Relaxed structures: Ge/AlAs0.75Sb0.25 on GaAs(110)

Each layer is strained to the substrate's lattice, and an alloy is one quasirandom cell.

A superlattice of the two layers (Al32As24Ge64Sb8), relaxed in r2SCAN:
128
Lattice="7.9917 0 0 0 11.302 0 0 0 32.6335" pbc="T T T"
Ge 1.974 4.241 0.977
Ge 6.02 4.245 1.033
Ge 1.988 9.956 1.016
Ge 6.007 9.954 0.976
Ge 0.008 0.069 1.06
Ge 3.994 5.613 1.11
Ge 3.993 0.003 1.174
Ge 0.005 5.659 1.157
Ge 7.99 1.522 3.032
Ge 1.999 2.916 3.032
Ge 4 7.147 3.02
Ge 1.993 8.556 3.022
Ge 6.002 8.567 3.001
Ge 4 1.518 3.075
Ge 5.995 2.923 3.075
Ge 7.991 7.157 3.069
Ge 0.002 0.07 5.011
Ge 3.996 0.08 5.048
Ge 2.002 4.328 5.033
Ge 3.997 5.747 5.034
Ge 2.003 9.962 5.03
Ge 5.99 9.963 5.021
Ge 5.992 4.331 5.063
Ge 0 5.735 5.056
Ge 0.001 1.492 7.016
Ge 3.996 1.494 7.042
Ge 1.999 2.91 7.034
Ge 5.994 2.907 7.048
Ge 0.001 7.151 7.046
Ge 3.995 7.151 7.036
Ge 1.998 8.563 7.041
Ge 5.995 8.563 7.036
Ge 0.001 0.086 9.025
Ge 3.995 0.083 9.036
Ge 1.997 4.318 9.042
Ge 5.995 4.318 9.045
Ge 0 5.733 9.037
Ge 3.996 5.733 9.031
Ge 1.997 9.974 9.041
Ge 5.995 9.974 9.04
Ge 0 1.49 11.03
Ge 3.995 1.491 11.03
Ge 1.998 2.906 11.048
Ge 5.993 2.903 11.041
Ge 0.001 7.146 11.03
Ge 3.995 7.146 11.029
Ge 1.997 8.561 11.044
Ge 5.994 8.56 11.047
Ge 0.001 0.093 13.041
Ge 3.994 0.092 13.031
Ge 1.997 4.328 13.049
Ge 5.993 4.329 13.028
Ge 3.996 5.742 13.029
Ge 7.99 5.741 13.026
Ge 1.997 9.977 13.047
Ge 5.993 9.98 13.051
Ge 1.998 2.84 15.004
Ge 5.993 2.85 14.975
Ge 1.996 8.472 14.986
Ge 5.993 8.485 15.001
Ge 4.001 1.435 15.066
Ge 7.986 1.434 15.087
Ge 3.998 7.071 15.076
Ge 7.987 7.07 15.068
Al 0.001 5.598 17.037
As 1.999 9.821 17.044
Al 0.004 11.232 17.044
Al 3.99 11.234 17.01
As 1.999 4.175 17.088
As 5.991 4.173 17.052
Al 3.992 5.609 17.057
As 5.991 9.815 17.085
As 3.971 1.284 19.034
Al 5.996 2.624 18.954
As 0.018 7.011 19.037
As 0.021 1.277 19.085
Al 1.991 2.713 19.073
As 3.976 7.01 19.078
Al 1.99 8.428 19.07
Al 6 8.39 19.106
Al 0.098 5.62 21.016
Al 3.887 5.585 21.049
Al 3.997 11.191 21.028
As 1.974 4.099 21.104
Sb 6.006 4.106 21.091
As 1.976 9.838 21.1
As 6.015 9.835 21.106
Al 7.99 11.275 21.156
Sb 3.983 1.288 23.241
Al 1.905 2.838 23.233
Sb 0.012 6.982 23.242
Sb 3.981 6.979 23.249
Al 1.999 8.614 23.234
Al 5.991 8.591 23.224
As 0.025 1.287 23.265
Al 6.1 2.766 23.334
As 1.982 4.112 25.347
Al 0.014 11.238 25.335
As 6.009 4.123 25.363
Al 0.007 5.53 25.427
Al 3.988 5.507 25.414
As 1.978 9.817 25.353
As 6.013 9.819 25.351
Al 3.983 11.16 25.422
Al 5.999 2.63 27.286
Al 1.985 8.408 27.35
As 0.018 1.285 27.37
As 3.975 1.296 27.374
Al 1.988 2.708 27.355
As 0.014 7 27.37
As 3.981 6.998 27.366
Al 6.007 8.388 27.36
As 1.98 4.096 29.377
Sb 6.002 4.1 29.424
Al 0.098 5.605 29.352
Al 3.888 5.583 29.357
As 1.98 9.819 29.373
As 6.013 9.819 29.363
Al 0.001 11.249 29.431
Al 3.996 11.176 29.354
As 0.028 1.308 31.531
Al 1.895 2.887 31.535
Sb 3.977 7.03 31.539
Al 5.991 8.648 31.52
Sb 3.983 1.329 31.557
Sb 0.019 7.035 31.556
Al 2.001 8.689 31.556
Al 6.113 2.796 31.686
